Relaxed surfaces of CoTe7La8 (Fm-3m)

Miller indices refer to the conventional cell with roughly a = 12.9 Å. A slab's termination, or an adsorbate's site, needn't be the most stable one. Unless it was free, the lattice is the bulk crystal's, which may come from another functional.

A (100) slab with N added as an adsorbate (4 Co, 32 La, 1 N and 28 Te atoms, net moment 0.5 μB), relaxed in RPBE with the first 34 atoms held:
65
Lattice="9.2159 0 0 0 18.4307 0 0 0 25.7433" pbc="T T F"
Te 2.297 2.298 6.719
Te 6.919 2.298 6.719
Te 2.297 6.92 6.722
Te 6.919 6.92 6.722
Te 2.297 11.513 6.719
Te 6.919 11.513 6.719
Te 2.297 16.135 6.722
Te 6.919 16.135 6.722
La 0 0.001 7.083
La 4.608 0.002 7.071
La 0 4.609 7.071
La 0 9.217 7.083
La 4.608 9.217 7.071
La 0 13.824 7.071
La 4.608 4.608 7.547
La 4.608 13.824 7.547
Te 0 -0.001 10.155
Te 4.608 -0.001 10.155
La 2.533 2.536 10.152
La 6.683 2.536 10.152
Te 0 4.607 10.155
Co 4.608 4.607 10.155
La 2.533 6.679 10.157
La 6.683 6.679 10.157
Te 0 9.215 10.155
Te 4.608 9.215 10.155
La 2.533 11.751 10.152
La 6.683 11.751 10.152
Te 0 13.823 10.155
Co 4.608 13.823 10.155
La 2.533 15.894 10.157
La 6.683 15.894 10.157
La 4.608 4.611 13.086
La 4.608 13.826 13.086
La 4.581 0.001 13.406
Te 2.281 2.313 13.38
Te 6.895 2.296 13.379
La 9.18 4.607 13.406
Te 2.299 6.879 13.36
Te 6.909 6.951 13.422
La 4.556 9.216 13.394
Te 6.907 11.482 13.421
Te 2.3 11.555 13.359
La 9.18 13.824 13.406
Te 2.279 16.12 13.381
Te 6.897 16.138 13.38
La 9.198 0.002 13.706
La 0.086 9.218 13.673
Co 0.492 9.219 16.291
Co 9.176 0.003 16.384
La 2.015 2.075 16.528
La 7.111 2.06 16.526
Te 4.542 4.511 16.533
La 2.089 7.11 16.506
La 2.089 11.327 16.507
Te 4.542 13.929 16.533
La 2.016 16.362 16.528
La 7.11 16.376 16.525
La 7.001 7.206 16.622
La 7.001 11.23 16.623
N 7.986 9.218 16.793
Te 4.557 0.003 16.856
Te 9.14 4.633 16.875
Te 4.489 9.218 16.896
Te 9.14 13.804 16.875

A (100) slab (4 Co, 32 La and 28 Te atoms), relaxed in RPBE with the first 34 atoms held:
64
Lattice="9.2159 0 0 0 18.4307 0 0 0 25.7433" pbc="T T F"
Te 2.297 2.298 6.719
Te 6.919 2.298 6.719
Te 2.297 6.92 6.722
Te 6.919 6.92 6.722
Te 2.297 11.513 6.719
Te 6.919 11.513 6.719
Te 2.297 16.135 6.722
Te 6.919 16.135 6.722
La 0 0.001 7.083
La 4.608 0.002 7.071
La 0 4.609 7.071
La 0 9.217 7.083
La 4.608 9.217 7.071
La 0 13.824 7.071
La 4.608 4.608 7.547
La 4.608 13.824 7.547
Te 0 -0.001 10.155
Te 4.608 -0.001 10.155
La 2.533 2.536 10.152
La 6.683 2.536 10.152
Te 0 4.607 10.155
Co 4.608 4.607 10.155
La 2.533 6.679 10.157
La 6.683 6.679 10.157
Te 0 9.215 10.155
Te 4.608 9.215 10.155
La 2.533 11.751 10.152
La 6.683 11.751 10.152
Te 0 13.823 10.155
Co 4.608 13.823 10.155
La 2.533 15.894 10.157
La 6.683 15.894 10.157
La 4.608 4.611 13.086
La 4.608 13.826 13.086
La 4.602 0.001 13.405
Te 2.298 2.305 13.383
Te 6.91 2.302 13.379
La 9.212 4.609 13.404
Te 2.298 6.916 13.386
Te 6.912 6.915 13.381
La 4.606 9.216 13.405
Te 2.3 11.518 13.385
Te 6.91 11.518 13.379
La 9.212 13.822 13.404
Te 2.297 16.129 13.385
Te 6.911 16.131 13.38
La 9.213 0.002 13.708
La 9.209 9.218 13.707
Co 9.208 0.003 16.379
Co 9.191 9.219 16.38
La 2.046 2.055 16.529
La 7.138 2.067 16.522
Te 4.597 4.607 16.534
La 2.043 7.163 16.53
La 7.137 7.158 16.522
La 2.043 11.273 16.531
La 7.138 11.278 16.522
Te 4.597 13.833 16.534
La 2.047 16.382 16.528
La 7.137 16.369 16.521
Te 4.598 0.003 16.867
Te 9.207 4.61 16.854
Te 4.591 9.218 16.863
Te 9.207 13.827 16.854
